Relaxed crystal structures

MgHgTe2 (P-4m2), relaxed in r2SCAN+rVV10:
{"group": "P-4m2", "cell": {"a": 4.603, "c": 6.421}, "sites": [["Mg", "1a", 0, 0, 0], ["Hg", "1c", 0.5, 0.5, 0.5], ["Te", "2g", 0, 0.5, 0.243]]}

Mg3ZnTe4 (P-4m2), relaxed in r2SCAN+rVV10:
{"group": "P-4m2", "cell": {"a": 4.473, "c": 12.8}, "sites": [["Zn", "1a", 0, 0, 0], ["Mg", "1d", 0, 0, 0.5], ["Mg", "2f", 0.5, 0.5, 0.2427], ["Te", "2g", 0, 0.5, 0.114], ["Te", "2g", 0, 0.5, 0.6287]]}
